Relaxed structures: Pnma Ni2Si(001) on Fd-3m LaPt2(111)

6 cells of Ni2Si(001) on 4 of LaPt2(111), with [100] along [1-21]; the film is strained by −0.6% and −2.8% in the plane and +1.5% along its normal. The learned potential PET-MAD placed the film on the substrate, for up to three pairs of terminations. DFT then relaxed up to 6 Å on each side of the interface, with the rest of the substrate held and the rest of the film rigid, and the same atoms of each slab alone.

The interface (24 La, 96 Ni, 48 Pt and 48 Si atoms), relaxed in r2SCAN+rVV10:
216
Lattice="0 9.554 0 -11.032 0 0 0 0 40.32" pbc="T T F"
Pt -9.676 0.787 6.969
Pt -6.87 0.788 6.968
Pt -4.16 0.787 6.969
Pt -1.354 0.788 6.968
Pt -8.275 3.219 6.973
Pt -2.759 3.219 6.973
Pt -9.628 5.565 6.968
Pt -6.918 5.564 6.969
Pt -4.112 5.565 6.968
Pt -1.402 5.564 6.969
Pt -5.517 7.996 6.973
Pt -0.001 7.996 6.973
La -5.519 3.188 8.016
La -0.003 3.188 8.016
La -8.277 7.965 8.016
La -2.761 7.965 8.016
Pt -8.275 1.59 9.149
Pt -2.759 1.59 9.149
Pt -5.517 6.367 9.149
Pt -0.001 6.367 9.149
La -5.52 0.001 9.631
La -0.004 0.001 9.631
La -8.278 4.778 9.631
La -2.762 4.778 9.631
Pt -8.274 0 11.343
Pt -2.758 0 11.343
Pt -9.653 2.389 11.343
Pt -6.895 2.389 11.343
Pt -4.137 2.389 11.343
Pt -1.379 2.389 11.343
Pt -5.516 4.777 11.343
Pt 0 4.777 11.343
Pt -9.653 7.165 11.343
Pt -6.895 7.165 11.343
Pt -4.137 7.165 11.343
Pt -1.379 7.165 11.343
La -5.516 0 13.032
La 0 0 13.032
La -8.274 4.777 13.032
La -2.758 4.777 13.032
Pt -0.025 3.176 13.533
Pt -8.25 7.952 13.533
Pt -5.499 3.183 13.578
Pt -2.776 7.96 13.579
La -2.77 1.606 14.137
La -5.505 6.383 14.137
La -8.265 1.607 14.235
La -0.011 6.384 14.237
Pt -9.684 4.023 15.715
Pt -9.625 8.801 15.715
Pt -11.004 1.622 15.768
Pt -6.915 4.018 15.826
Pt -1.431 3.991 15.754
Pt -8.306 6.399 15.769
Pt -6.847 8.768 15.754
Pt -1.363 8.796 15.827
Pt -5.487 1.637 15.852
Pt -4.161 4.007 15.871
Pt -2.792 6.414 15.852
Pt -4.118 8.784 15.872
La -2.654 1.407 17.482
La -5.633 6.184 17.482
La -7.974 2.014 17.79
La -0.313 6.789 17.792
Pt -5.577 0.095 18.093
Pt -10.427 0.296 18.078
Pt -2.709 4.872 18.094
Pt -8.895 5.076 18.08
La -0.198 3.238 18.479
La -8.09 8.017 18.479
La -5.015 3.185 18.97
La -3.273 7.961 18.971
Ni -7.243 4.323 19.71
Ni -1.047 9.101 19.71
Ni -2.436 3.201 20.206
Ni -5.854 7.978 20.206
Ni -9.416 3.471 20.323
Ni -9.906 8.248 20.324
Si -5.941 0.641 20.419
Si -9.633 0.99 20.4
Si -2.35 5.418 20.42
Si -9.69 5.767 20.402
Si -2.378 0.966 20.675
Si -5.912 5.743 20.675
Ni -7.583 2.096 21.086
Ni -0.707 6.873 21.087
Ni -0.4 2.053 21.35
Ni -4.282 1.976 21.404
Ni -7.891 6.83 21.35
Ni -4.009 6.753 21.404
Ni -0.436 4.489 21.578
Ni -7.855 9.266 21.577
Ni -4.139 4.423 21.839
Ni -4.152 9.2 21.839
Ni -7.841 4.473 21.987
Ni -0.451 9.249 21.988
Si -5.994 3.249 22.406
Si -2.298 8.026 22.407
Si -9.69 3.238 22.547
Si -2.273 3.233 22.472
Si -9.633 8.015 22.547
Si -6.019 8.011 22.472
Ni -6.037 0.941 22.867
Ni -9.619 0.971 22.877
Ni -9.705 5.748 22.877
Ni -2.255 5.718 22.867
Ni -2.32 0.973 22.971
Ni -5.972 5.75 22.97
Ni -7.814 2.603 23.714
Ni -0.478 7.38 23.714
Ni -4.152 2.648 23.752
Ni -0.478 2.61 23.766
Ni -7.814 7.387 23.766
Ni -4.14 7.425 23.752
Si -7.828 0.361 24.123
Si -4.173 0.396 24.146
Si -0.464 5.138 24.123
Si -4.119 5.173 24.146
Si -0.451 0.38 24.186
Si -7.841 5.156 24.186
Ni -9.67 3.941 24.816
Ni -5.981 3.949 24.808
Ni -2.299 3.954 24.8
Ni -9.653 8.718 24.816
Ni -5.994 8.731 24.8
Ni -2.311 8.726 24.808
Ni -9.659 1.553 25.399
Ni -5.987 1.562 25.388
Ni -2.31 1.564 25.426
Ni -9.665 6.33 25.399
Ni -5.982 6.341 25.426
Ni -2.305 6.339 25.388
Si -7.823 2.762 26.06
Si -4.146 2.762 26.06
Si -0.469 2.762 26.06
Si -7.823 7.539 26.06
Si -4.146 7.539 26.06
Si -0.469 7.539 26.06
Ni -7.823 0.234 26.469
Ni -4.146 0.234 26.469
Ni -0.469 0.234 26.469
Ni -7.823 5.011 26.469
Ni -4.146 5.011 26.469
Ni -0.469 5.011 26.469
Ni -9.662 3.366 27.295
Ni -5.984 3.366 27.295
Ni -2.307 3.366 27.295
Ni -9.662 8.143 27.295
Ni -5.984 8.143 27.295
Ni -2.307 8.143 27.295
Si -9.662 0.838 27.703
Si -5.985 0.838 27.703
Si -2.307 0.838 27.703
Si -9.662 5.615 27.703
Si -5.985 5.615 27.703
Si -2.307 5.615 27.703
Ni -7.824 2.03 28.361
Ni -4.146 2.03 28.361
Ni -0.469 2.03 28.361
Ni -7.824 6.807 28.361
Ni -4.146 6.807 28.361
Ni -0.469 6.807 28.361
Ni -7.823 4.412 28.904
Ni -4.146 4.412 28.904
Ni -0.469 4.412 28.904
Ni -7.823 9.189 28.904
Ni -4.146 9.189 28.904
Ni -0.469 9.189 28.904
Si -9.661 3.251 29.633
Si -5.984 3.251 29.633
Si -2.306 3.251 29.633
Si -9.661 8.027 29.633
Si -5.984 8.027 29.633
Si -2.306 8.027 29.633
Ni -9.661 0.962 29.992
Ni -5.983 0.962 29.992
Ni -2.306 0.962 29.992
Ni -9.661 5.739 29.992
Ni -5.983 5.739 29.992
Ni -2.306 5.739 29.992
Ni -7.824 2.59 30.822
Ni -4.146 2.59 30.822
Ni -0.469 2.59 30.822
Ni -7.824 7.367 30.822
Ni -4.146 7.367 30.822
Ni -0.469 7.367 30.822
Si -7.822 0.267 31.178
Si -4.145 0.267 31.178
Si -0.467 0.267 31.178
Si -7.822 5.044 31.178
Si -4.145 5.044 31.178
Si -0.467 5.044 31.178
Ni -9.662 3.879 32.057
Ni -5.985 3.879 32.057
Ni -2.308 3.879 32.057
Ni -9.662 8.656 32.057
Ni -5.985 8.656 32.057
Ni -2.308 8.656 32.057
Ni -9.663 1.517 32.402
Ni -5.986 1.517 32.402
Ni -2.308 1.517 32.402
Ni -9.663 6.294 32.402
Ni -5.986 6.294 32.402
Ni -2.308 6.294 32.402
Si -7.823 2.685 33.152
Si -4.146 2.685 33.152
Si -0.469 2.685 33.152
Si -7.823 7.462 33.152
Si -4.146 7.462 33.152
Si -0.469 7.462 33.152
Ni -7.823 0.223 33.372
Ni -4.146 0.223 33.372
Ni -0.469 0.223 33.372
Ni -7.823 5 33.372
Ni -4.146 5 33.372
Ni -0.469 5 33.372

The strained slab of Pnma Ni2Si(001) alone (96 Ni and 48 Si atoms), relaxed in r2SCAN+rVV10:
144
Lattice="0 9.554 0 -11.032 0 0 0 0 26.88" pbc="T T F"
Ni -9.664 3.437 6.917
Ni -5.987 3.437 6.917
Ni -2.309 3.437 6.917
Ni -9.664 8.214 6.917
Ni -5.987 8.214 6.917
Ni -2.309 8.214 6.917
Si -9.664 0.956 7.15
Si -5.987 0.956 7.15
Si -2.309 0.956 7.15
Si -9.664 5.733 7.15
Si -5.987 5.733 7.15
Si -2.309 5.733 7.15
Ni -7.825 2.122 7.876
Ni -4.148 2.122 7.876
Ni -0.471 2.122 7.876
Ni -7.825 6.899 7.877
Ni -4.148 6.899 7.877
Ni -0.471 6.899 7.877
Ni -7.825 4.536 8.232
Ni -4.148 4.536 8.232
Ni -0.471 4.536 8.232
Ni -7.825 9.313 8.232
Ni -4.148 9.313 8.232
Ni -0.471 9.313 8.231
Si -9.664 3.307 9.107
Si -5.987 3.307 9.107
Si -2.309 3.307 9.107
Si -9.664 8.084 9.107
Si -5.986 8.084 9.107
Si -2.309 8.084 9.107
Ni -9.664 0.997 9.493
Ni -5.987 0.998 9.493
Ni -2.309 0.997 9.492
Ni -9.664 5.775 9.492
Ni -5.987 5.775 9.493
Ni -2.309 5.775 9.493
Ni -7.825 2.627 10.304
Ni -4.148 2.627 10.304
Ni -0.471 2.627 10.304
Ni -7.825 7.404 10.304
Ni -4.148 7.404 10.304
Ni -0.471 7.404 10.304
Si -7.825 0.364 10.694
Si -4.148 0.364 10.694
Si -0.471 0.364 10.694
Si -7.825 5.141 10.694
Si -4.148 5.141 10.694
Si -0.471 5.141 10.694
Ni -9.664 3.962 11.373
Ni -5.987 3.963 11.373
Ni -2.309 3.962 11.373
Ni -9.664 8.739 11.373
Ni -5.986 8.739 11.373
Ni -2.309 8.739 11.373
Ni -9.664 1.571 11.971
Ni -5.987 1.571 11.971
Ni -2.31 1.571 11.971
Ni -9.664 6.348 11.971
Ni -5.987 6.348 11.971
Ni -2.309 6.348 11.971
Si -7.825 2.772 12.621
Si -4.148 2.772 12.621
Si -0.471 2.772 12.621
Si -7.825 7.548 12.621
Si -4.148 7.548 12.621
Si -0.471 7.548 12.621
Ni -7.825 0.243 13.03
Ni -4.148 0.243 13.03
Ni -0.471 0.243 13.03
Ni -7.825 5.02 13.03
Ni -4.148 5.02 13.03
Ni -0.471 5.02 13.03
Ni -9.664 3.376 13.856
Ni -5.987 3.376 13.856
Ni -2.309 3.376 13.856
Ni -9.664 8.153 13.856
Ni -5.987 8.153 13.856
Ni -2.309 8.153 13.856
Si -9.664 0.848 14.265
Si -5.987 0.848 14.265
Si -2.31 0.848 14.265
Si -9.664 5.625 14.265
Si -5.987 5.625 14.265
Si -2.31 5.625 14.265
Ni -7.826 2.04 14.922
Ni -4.148 2.04 14.922
Ni -0.471 2.04 14.922
Ni -7.826 6.817 14.922
Ni -4.148 6.817 14.922
Ni -0.471 6.817 14.922
Ni -7.825 4.421 15.465
Ni -4.148 4.421 15.465
Ni -0.471 4.421 15.465
Ni -7.825 9.198 15.465
Ni -4.148 9.198 15.465
Ni -0.471 9.198 15.465
Si -9.663 3.26 16.195
Si -5.986 3.26 16.195
Si -2.308 3.26 16.195
Si -9.663 8.037 16.195
Si -5.986 8.037 16.195
Si -2.308 8.037 16.195
Ni -9.663 0.972 16.553
Ni -5.985 0.972 16.553
Ni -2.308 0.972 16.553
Ni -9.663 5.749 16.553
Ni -5.985 5.749 16.553
Ni -2.308 5.749 16.553
Ni -7.826 2.6 17.383
Ni -4.148 2.6 17.383
Ni -0.471 2.6 17.383
Ni -7.826 7.377 17.383
Ni -4.148 7.377 17.383
Ni -0.471 7.377 17.383
Si -7.824 0.277 17.74
Si -4.147 0.277 17.74
Si -0.469 0.277 17.74
Si -7.824 5.054 17.74
Si -4.147 5.054 17.74
Si -0.469 5.054 17.74
Ni -9.665 3.889 18.618
Ni -5.987 3.889 18.618
Ni -2.31 3.889 18.618
Ni -9.665 8.666 18.618
Ni -5.987 8.666 18.618
Ni -2.31 8.666 18.618
Ni -9.665 1.527 18.963
Ni -5.988 1.527 18.963
Ni -2.31 1.527 18.963
Ni -9.665 6.304 18.963
Ni -5.988 6.304 18.963
Ni -2.31 6.304 18.963
Si -7.825 2.695 19.713
Si -4.148 2.695 19.713
Si -0.471 2.695 19.713
Si -7.825 7.471 19.713
Si -4.148 7.471 19.713
Si -0.471 7.471 19.713
Ni -7.825 0.233 19.933
Ni -4.148 0.233 19.933
Ni -0.471 0.233 19.933
Ni -7.825 5.01 19.933
Ni -4.148 5.01 19.933
Ni -0.471 5.01 19.933

The interface (24 La, 96 Ni, 48 Pt and 48 Si atoms), relaxed in r2SCAN+rVV10:
216
Lattice="0 9.554 0 -11.032 0 0 0 0 40.32" pbc="T T F"
La -5.521 3.196 6.508
La -0.005 3.196 6.508
La -8.279 7.973 6.508
La -2.763 7.973 6.508
Pt -9.654 0.788 8.014
Pt -6.874 0.794 8.022
Pt -4.138 0.788 8.014
Pt -1.358 0.794 8.022
Pt -8.269 3.201 8.019
Pt -2.753 3.201 8.019
Pt -9.632 5.571 8.022
Pt -6.896 5.565 8.014
Pt -4.116 5.571 8.022
Pt -1.38 5.565 8.014
Pt -11.027 7.978 8.019
Pt -5.511 7.978 8.019
La -5.515 3.188 9.784
La 0.001 3.188 9.784
La -8.273 7.965 9.784
La -2.757 7.965 9.784
Pt -8.274 1.591 10.279
Pt -2.758 1.591 10.279
Pt -5.516 6.368 10.279
Pt 0 6.368 10.279
La -5.519 0.003 10.84
La -0.003 0.003 10.84
La -8.277 4.78 10.84
La -2.761 4.78 10.84
Pt -8.274 0 12.526
Pt -2.758 0 12.526
Pt -9.653 2.389 12.526
Pt -6.895 2.389 12.526
Pt -4.137 2.389 12.526
Pt -1.379 2.389 12.526
Pt -5.516 4.777 12.526
Pt 0 4.777 12.526
Pt -9.653 7.165 12.526
Pt -6.895 7.165 12.526
Pt -4.137 7.165 12.526
Pt -1.379 7.165 12.526
La -2.753 4.796 14.186
La -10.997 0.014 14.267
La -5.544 0.014 14.263
La -8.272 4.742 14.279
Pt -2.751 8.019 14.698
Pt -10.984 3.154 14.778
Pt -5.557 3.154 14.778
Pt -8.273 7.934 14.805
La -2.754 1.593 15.244
La -11.007 6.382 15.324
La -5.529 6.38 15.315
La -8.27 1.578 15.49
Pt -2.751 6.415 16.818
Pt -4.139 4.057 16.906
Pt -1.363 4.057 16.908
Pt -4.105 8.773 16.908
Pt -1.391 8.77 16.913
Pt -9.621 3.935 17.024
Pt -6.91 3.932 17.025
Pt -9.678 8.741 17.049
Pt -6.851 8.741 17.039
Pt -5.485 1.609 17.071
Pt -0.009 1.61 17.073
Pt -8.265 6.365 17.088
La -2.742 1.883 18.457
La -5.534 6.239 18.644
La -10.996 6.217 18.662
La -8.247 1.054 18.954
Pt -2.757 5.104 19.172
Pt -5.021 9.523 19.329
Pt -0.436 9.524 19.325
Pt -8.254 4.712 19.359
Ni -8.238 7.182 20.316
Si -2.723 8.981 20.328
Ni -4.739 2.43 20.478
Ni -0.708 2.425 20.464
Ni -4.095 7.256 20.624
Ni -1.334 7.272 20.645
Si -10.026 3.815 20.835
Si -6.441 3.84 20.825
Si -10.151 8.349 20.926
Si -6.323 8.345 20.932
Ni -8.222 2.564 20.954
Si -2.715 3.578 20.99
Ni -10.14 6.04 21.435
Ni -6.323 6.048 21.44
Ni -10.063 1.046 21.482
Ni -6.4 1.033 21.489
Ni -2.719 1.332 21.477
Ni -2.712 5.692 21.654
Ni -8.238 8.978 22.073
Ni -4.437 9.18 22.146
Ni -4.645 4.286 22.187
Ni -0.786 4.277 22.186
Ni -8.231 4.601 22.242
Ni -0.991 9.195 22.153
Si -4.595 1.837 22.717
Si -0.836 1.846 22.713
Si -4.522 6.538 22.746
Si -8.233 6.739 22.657
Si -0.902 6.523 22.752
Si -8.23 1.514 22.853
Ni -9.944 3.042 23.249
Ni -6.515 3.042 23.243
Ni -2.716 3.108 23.345
Ni -2.709 7.814 23.34
Ni -10.133 7.875 23.308
Ni -6.334 7.878 23.31
Ni -2.713 0.699 23.922
Ni -10.066 5.46 23.921
Ni -6.39 5.461 23.919
Ni -10.101 0.679 24.008
Ni -6.356 0.681 24.012
Ni -2.713 5.451 24.054
Si -8.228 4.235 24.531
Si -4.572 4.231 24.529
Si -0.854 4.231 24.53
Si -8.229 8.998 24.515
Si -4.524 9.002 24.503
Si -0.901 9.004 24.506
Ni -8.229 2.02 25.037
Ni -4.542 2.02 25.008
Ni -0.883 2.019 25.008
Ni -8.228 6.773 24.988
Ni -4.569 6.792 25.017
Ni -0.857 6.793 25.018
Ni -2.713 3.643 25.838
Ni -10.072 3.658 25.801
Ni -6.384 3.658 25.8
Ni -10.067 8.426 25.818
Ni -6.389 8.426 25.819
Ni -2.713 8.439 25.813
Si -10.067 1.398 26.234
Si -6.39 1.398 26.234
Si -2.712 1.398 26.234
Si -10.067 6.175 26.234
Si -6.39 6.175 26.234
Si -2.712 6.175 26.234
Ni -8.229 0.206 26.892
Ni -4.551 0.206 26.892
Ni -0.874 0.206 26.892
Ni -8.229 4.983 26.892
Ni -4.551 4.983 26.892
Ni -0.874 4.983 26.892
Ni -8.229 2.594 27.483
Ni -4.551 2.594 27.483
Ni -0.874 2.594 27.483
Ni -8.229 7.371 27.483
Ni -4.551 7.371 27.483
Ni -0.874 7.371 27.483
Si -10.067 3.787 28.141
Si -6.39 3.787 28.141
Si -2.712 3.787 28.141
Si -10.067 8.563 28.141
Si -6.39 8.563 28.141
Si -2.712 8.563 28.141
Ni -10.067 1.258 28.55
Ni -6.39 1.258 28.55
Ni -2.712 1.258 28.55
Ni -10.067 6.035 28.55
Ni -6.39 6.035 28.55
Ni -2.712 6.035 28.55
Ni -8.229 4.425 29.37
Ni -4.552 4.425 29.37
Ni -0.875 4.425 29.37
Ni -8.229 9.202 29.37
Ni -4.552 9.202 29.37
Ni -0.875 9.202 29.37
Si -8.229 1.913 29.782
Si -4.552 1.913 29.782
Si -0.874 1.913 29.782
Si -8.229 6.69 29.782
Si -4.552 6.69 29.782
Si -0.874 6.69 29.782
Ni -10.068 3.1 30.44
Ni -6.391 3.1 30.44
Ni -2.713 3.1 30.44
Ni -10.068 7.877 30.44
Ni -6.391 7.877 30.44
Ni -2.713 7.877 30.44
Ni -10.07 0.716 30.976
Ni -6.393 0.716 30.976
Ni -2.715 0.716 30.976
Ni -10.07 5.493 30.976
Ni -6.393 5.493 30.976
Ni -2.715 5.493 30.976
Si -8.229 4.292 31.68
Si -4.552 4.292 31.68
Si -0.875 4.292 31.68
Si -8.229 9.069 31.68
Si -4.552 9.069 31.68
Si -0.875 9.069 31.68
Ni -8.23 2.064 32.119
Ni -4.553 2.064 32.119
Ni -0.875 2.064 32.119
Ni -8.23 6.841 32.119
Ni -4.553 6.841 32.119
Ni -0.875 6.841 32.119
Ni -10.069 3.619 32.903
Ni -6.392 3.619 32.903
Ni -2.715 3.619 32.903
Ni -10.069 8.396 32.903
Ni -6.392 8.396 32.903
Ni -2.715 8.396 32.903
Si -10.068 1.341 33.308
Si -6.391 1.341 33.308
Si -2.714 1.341 33.308
Si -10.068 6.118 33.308
Si -6.391 6.118 33.308
Si -2.714 6.118 33.308
Ni -8.23 0.183 33.827
Ni -4.553 0.183 33.827
Ni -0.875 0.183 33.827
Ni -8.23 4.96 33.827
Ni -4.553 4.96 33.827
Ni -0.875 4.96 33.827

The strained slab of Pnma Ni2Si(001) alone (96 Ni and 48 Si atoms), relaxed in r2SCAN+rVV10:
144
Lattice="0 9.554 0 -11.032 0 0 0 0 26.88" pbc="T T F"
Ni -8.219 2.476 6.785
Ni -4.541 2.476 6.785
Ni -0.864 2.476 6.785
Ni -8.218 7.253 6.785
Ni -4.541 7.253 6.785
Ni -0.864 7.253 6.785
Si -10.057 3.669 7.252
Si -6.38 3.669 7.252
Si -2.702 3.669 7.252
Si -10.057 8.446 7.252
Si -6.38 8.446 7.252
Si -2.703 8.446 7.252
Ni -10.057 1.145 7.707
Ni -6.38 1.145 7.707
Ni -2.703 1.145 7.707
Ni -10.057 5.922 7.707
Ni -6.38 5.922 7.707
Ni -2.703 5.922 7.707
Ni -8.219 4.372 8.478
Ni -4.541 4.372 8.478
Ni -0.864 4.372 8.478
Ni -8.218 9.149 8.478
Ni -4.541 9.149 8.478
Ni -0.864 9.149 8.478
Si -8.219 1.818 8.926
Si -4.541 1.818 8.926
Si -0.864 1.818 8.926
Si -8.219 6.595 8.926
Si -4.541 6.595 8.926
Si -0.864 6.595 8.926
Ni -10.057 3.039 9.617
Ni -6.38 3.039 9.617
Ni -2.703 3.039 9.617
Ni -10.057 7.816 9.617
Ni -6.38 7.816 9.617
Ni -2.703 7.816 9.617
Ni -10.057 0.64 10.174
Ni -6.38 0.64 10.174
Ni -2.703 0.64 10.174
Ni -10.057 5.417 10.174
Ni -6.38 5.417 10.174
Ni -2.703 5.417 10.174
Si -8.219 4.203 10.817
Si -4.541 4.203 10.817
Si -0.864 4.203 10.817
Si -8.219 8.98 10.817
Si -4.541 8.98 10.817
Si -0.864 8.98 10.817
Ni -8.219 1.958 11.246
Ni -4.541 1.958 11.246
Ni -0.864 1.958 11.246
Ni -8.219 6.735 11.246
Ni -4.541 6.735 11.246
Ni -0.864 6.735 11.246
Ni -10.057 3.602 12.074
Ni -6.38 3.602 12.074
Ni -2.703 3.602 12.074
Ni -10.057 8.379 12.074
Ni -6.38 8.379 12.074
Ni -2.703 8.379 12.073
Si -10.057 1.348 12.485
Si -6.38 1.348 12.485
Si -2.703 1.348 12.485
Si -10.057 6.125 12.485
Si -6.38 6.125 12.485
Si -2.703 6.125 12.485
Ni -8.219 0.156 13.142
Ni -4.541 0.156 13.142
Ni -0.864 0.156 13.142
Ni -8.219 4.933 13.142
Ni -4.541 4.933 13.142
Ni -0.864 4.933 13.142
Ni -8.219 2.545 13.734
Ni -4.541 2.545 13.734
Ni -0.864 2.545 13.734
Ni -8.219 7.321 13.734
Ni -4.541 7.321 13.734
Ni -0.864 7.321 13.734
Si -10.057 3.737 14.391
Si -6.38 3.737 14.391
Si -2.703 3.737 14.391
Si -10.057 8.514 14.391
Si -6.38 8.514 14.391
Si -2.703 8.514 14.391
Ni -10.057 1.208 14.8
Ni -6.38 1.208 14.8
Ni -2.703 1.208 14.8
Ni -10.057 5.985 14.8
Ni -6.38 5.985 14.8
Ni -2.703 5.985 14.8
Ni -8.22 4.375 15.62
Ni -4.542 4.375 15.62
Ni -0.865 4.375 15.62
Ni -8.22 9.152 15.62
Ni -4.542 9.152 15.62
Ni -0.865 9.152 15.62
Si -8.219 1.864 16.032
Si -4.542 1.864 16.032
Si -0.865 1.864 16.032
Si -8.219 6.641 16.032
Si -4.542 6.641 16.032
Si -0.865 6.641 16.032
Ni -10.058 3.05 16.69
Ni -6.381 3.05 16.69
Ni -2.704 3.05 16.69
Ni -10.058 7.827 16.69
Ni -6.381 7.827 16.69
Ni -2.704 7.827 16.69
Ni -10.06 0.666 17.227
Ni -6.383 0.666 17.227
Ni -2.705 0.666 17.227
Ni -10.06 5.443 17.227
Ni -6.383 5.443 17.227
Ni -2.705 5.443 17.227
Si -8.22 4.243 17.93
Si -4.542 4.243 17.93
Si -0.865 4.243 17.93
Si -8.22 9.02 17.93
Si -4.542 9.02 17.93
Si -0.865 9.02 17.93
Ni -8.22 2.015 18.369
Ni -4.543 2.015 18.369
Ni -0.866 2.015 18.369
Ni -8.22 6.792 18.369
Ni -4.543 6.792 18.369
Ni -0.866 6.792 18.369
Ni -10.059 3.569 19.154
Ni -6.382 3.569 19.154
Ni -2.705 3.569 19.154
Ni -10.059 8.346 19.154
Ni -6.382 8.346 19.154
Ni -2.705 8.346 19.154
Si -10.059 1.291 19.558
Si -6.381 1.291 19.558
Si -2.704 1.291 19.558
Si -10.059 6.068 19.558
Si -6.381 6.068 19.558
Si -2.704 6.068 19.558
Ni -8.22 0.133 20.077
Ni -4.543 0.133 20.077
Ni -0.865 0.133 20.077
Ni -8.22 4.91 20.077
Ni -4.543 4.91 20.077
Ni -0.865 4.91 20.077
